Relaxed surfaces of As2Mn2Zn9Te10Be2 (P3m1)

Miller indices refer to the conventional cell with roughly a = 4.2 Å, c = 41.5 Å. A slab's termination, or an adsorbate's site, needn't be the most stable one. Unless it was free, the lattice is the bulk crystal's, which may come from another functional.

A (0001) slab (2 As, 2 Be, 2 Mn, 10 Te and 9 Zn atoms, net moment 0.1 μB), relaxed in r2SCAN+rVV10 with the first 17 atoms held:
25
Lattice="4.2224 0 0 -2.1112 3.6567 0 0 0 53.1018" pbc="T T F"
Zn 0 2.438 13.834
Te 2.111 1.219 14.769
Zn 2.111 1.219 17.383
Te 0 0 18.317
Zn 0 0 20.931
Te 0 2.438 21.866
Be 0 2.438 24.298
Te 2.111 1.219 25.031
Zn 2.111 1.219 27.655
Te 0 0 28.593
Zn 0 0 31.208
Te 0 2.438 32.142
Zn 0 2.438 34.755
Te 2.111 1.219 35.691
Be 2.111 1.219 38.122
Te 0 0 38.855
Zn 0 0 41.479
As 0 0 7.962
Mn 0 2.438 8.678
Zn 2.111 1.219 9.611
Mn 0 0 10.606
As 0 2.438 11.371
Te 0 2.438 42.408
Zn 0 2.438 45.065
Te 2.111 1.219 46.07

A (01-11) slab (6 As, 6 Be, 6 Mn, 30 Te and 27 Zn atoms), relaxed in r2SCAN+rVV10 with the first 25 atoms held:
75
Lattice="4.2224 0 0 -2.1112 41.5905 0 0 0 24.5352" pbc="T T F"
Mn 2.111 3.049 10.783
Be 0 16.732 10.798
Be 2.111 30.61 10.797
As 2.111 0.404 11.016
Te 0 14.31 11.012
Te 2.111 28.188 11.011
Zn 0 6.309 11.718
Zn 2.111 20.183 11.717
Zn 0 34.062 11.716
As 0 3.872 11.934
Te 2.111 17.569 11.948
Te 0 31.447 11.947
Mn 0 1.478 12.145
Zn 2.111 9.952 12.621
Zn 0 23.83 12.619
Zn 2.111 37.709 12.618
Te 0 21.225 12.849
Te 2.111 35.103 12.848
Te 2.111 7.347 12.85
Zn 0 13.592 13.523
Zn 2.111 27.47 13.522
Zn 0 41.338 13.521
Te 0 10.989 13.753
Te 2.111 24.867 13.751
Te 0 38.741 13.75
Te 2.111 13.834 7.072
Te 0 27.723 7.06
As 2.111 41.58 7.302
Mn 0 2.438 7.541
Be 0 29.84 7.748
Be 2.111 15.951 7.758
As 2.111 3.458 8.238
Mn 2.111 0.879 8.318
Te 0 17.114 8.325
Te 2.111 30.995 8.322
Zn 2.111 5.714 8.679
Zn 0 19.611 8.656
Zn 2.111 33.49 8.656
Te 2.111 20.96 9.014
Te 0 34.839 8.999
Te 0 7.088 9.071
Zn 0 9.591 9.495
Zn 2.111 23.487 9.477
Zn 0 37.354 9.48
Zn 2.111 13.577 9.596
Zn 0 27.472 9.586
Zn 2.111 41.285 9.712
Te 2.111 10.85 10.069
Te 0 24.73 10.051
Te 2.111 38.585 10.071
Mn 2.111 4.55 13.304
As 0 0.747 14.499
Be 2.111 17.337 14.467
Be 0 31.211 14.47
Te 2.111 14.732 14.603
Te 0 28.613 14.594
Mn 0 3.257 14.69
Te 0 17.923 15.517
Zn 0 20.548 15.534
Te 2.111 31.794 15.515
Zn 2.111 34.419 15.536
As 2.111 4.06 15.675
Zn 2.111 6.474 15.787
Zn 2.111 40.711 16.112
Zn 0 10.108 16.368
Zn 2.111 23.987 16.362
Zn 0 26.979 16.448
Zn 0 37.847 16.394
Zn 2.111 13.109 16.468
Te 2.111 21.449 16.712
Te 0 35.309 16.711
Te 0 7.579 16.757
Te 2.111 11.055 17.74
Te 0 24.935 17.737
Te 2.111 38.873 17.687

A (01-12) slab (6 As, 6 Be, 6 Mn, 30 Te and 27 Zn atoms, net moment 1 μB), relaxed in r2SCAN+rVV10 with the first 29 atoms held:
75
Lattice="4.2224 0 0 0 42.07 0 0 0 24.9569" pbc="T T F"
Te 0 10.228 10.584
Te 2.111 31.089 10.615
Be 2.111 16.33 10.745
Zn 0 37.385 10.741
Te 2.111 13.935 11.167
Te 0 34.809 11.196
Zn 2.111 41.079 11.327
Zn 0 19.847 11.361
Te 0 17.263 11.818
Te 2.111 38.511 11.78
Mn 0 2.696 11.914
Zn 2.111 23.558 11.944
As 0 0.081 12.375
Te 2.111 20.983 12.399
Zn 0 27.263 12.528
Zn 2.111 6.025 12.564
As 2.111 3.616 12.989
Te 0 24.69 12.982
Zn 0 9.732 13.147
Be 2.111 30.791 13.143
Mn 2.111 1.249 13.407
Te 0 7.157 13.602
Te 2.111 28.396 13.566
Zn 2.111 13.438 13.731
Zn 0 34.309 13.76
Te 2.111 10.864 14.185
Te 0 31.725 14.216
Be 0 16.965 14.346
Zn 2.111 38.021 14.342
Te 0 13.149 7.362
Te 2.111 33.804 7.384
Zn 2.111 36.233 7.737
Be 0 15.331 7.864
Te 0 37.729 8.049
Te 2.111 16.549 8.26
Te 0 20.456 8.513
Mn 2.111 1.903 8.729
Zn 2.111 19.05 8.678
Zn 0 40.195 8.704
As 2.111 41.492 8.72
Te 2.111 24.26 9.197
As 0 2.905 9.361
Zn 0 22.858 9.434
Te 0 27.731 9.585
Te 2.111 6.334 9.771
Mn 0 0.472 9.891
Zn 0 12.93 9.91
Zn 2.111 33.79 9.926
Zn 2.111 8.823 10.244
Be 0 29.973 10.253
Zn 0 5.026 10.716
Zn 2.111 26.584 10.663
Te 0 14.553 14.743
Te 2.111 35.453 14.785
Zn 0 41.489 14.955
Mn 0 2.104 15.07
Zn 2.111 20.383 15.174
Te 2.111 17.77 15.287
Mn 2.111 3.436 15.559
Te 0 38.996 15.556
Zn 0 24.001 15.837
As 2.111 0.803 15.899
Te 0 21.449 16.164
As 0 4.309 16.285
Zn 0 6.796 16.284
Zn 2.111 27.632 16.311
Be 0 31.088 16.69
Zn 2.111 10.209 16.843
Zn 0 13.166 16.79
Te 2.111 25.125 16.766
Zn 2.111 34.017 16.798
Te 0 28.793 17.244
Te 2.111 7.705 17.453
Te 2.111 31.873 17.902
Te 0 11.214 18.2

A (10-10) slab (6 As, 6 Be, 6 Mn, 30 Te and 27 Zn atoms, net moment 0.3 μB), relaxed in r2SCAN+rVV10 with the first 25 atoms held:
75
Lattice="4.2224 0 0 0 41.4294 0 0 0 24.0313" pbc="T T F"
As 2.111 0.083 10.797
Mn 2.111 2.738 10.797
Te 2.111 10.386 10.797
Zn 2.111 13 10.797
Te 2.111 20.662 10.797
Zn 2.111 23.277 10.797
Te 2.111 30.924 10.797
Zn 2.111 33.548 10.797
Mn 0 1.053 12.016
As 0 3.457 12.016
Zn 0 5.903 12.016
Te 0 13.935 12.016
Be 0 16.367 12.016
Te 0 24.211 12.016
Zn 0 26.824 12.016
Te 0 34.486 12.016
Zn 0 37.103 12.016
Te 2.111 6.838 13.235
Zn 2.111 9.452 13.235
Te 2.111 17.1 13.235
Zn 2.111 19.724 13.235
Te 2.111 27.76 13.235
Be 2.111 30.192 13.235
Te 2.111 38.031 13.235
Zn 2.111 40.638 13.235
Te 0 20.321 6.842
Te 0 10.229 6.859
As 0 0.009 7.116
Te 0 30.671 7.193
Mn 0 2.465 7.528
Zn 0 12.549 7.635
Zn 0 22.659 7.559
Zn 0 33.057 7.69
Mn 2.111 0.861 8.145
Te 2.111 24.071 8.212
Te 2.111 34.463 8.243
As 2.111 3.424 8.287
Te 2.111 13.969 8.252
Zn 2.111 26.532 8.862
Zn 2.111 36.915 8.907
Zn 2.111 5.653 8.965
Be 2.111 16.16 9.076
Zn 0 9.671 9.343
Zn 0 19.954 9.345
Be 0 30.308 9.511
Zn 0 40.892 9.459
Te 0 6.974 9.572
Te 0 27.773 9.554
Te 0 38.153 9.57
Te 0 17.196 9.691
Te 0 31.081 14.261
As 0 0.178 14.436
Te 0 10.519 14.416
Te 0 20.917 14.359
Mn 0 2.897 14.497
Zn 0 13.288 14.588
Zn 0 23.736 14.625
Zn 0 33.917 14.597
Mn 2.111 1.142 15.504
Be 2.111 16.218 15.636
As 2.111 3.462 15.72
Zn 2.111 5.872 15.765
Zn 2.111 26.836 15.774
Zn 2.111 36.989 15.782
Te 2.111 13.835 15.935
Be 0 29.513 15.897
Zn 0 39.855 15.932
Zn 0 19.122 16.023
Te 2.111 24.248 15.997
Te 2.111 34.384 15.966
Zn 0 8.717 16.096
Te 0 16.875 16.913
Te 0 27.737 17.203
Te 0 37.796 17.216
Te 0 6.601 17.266
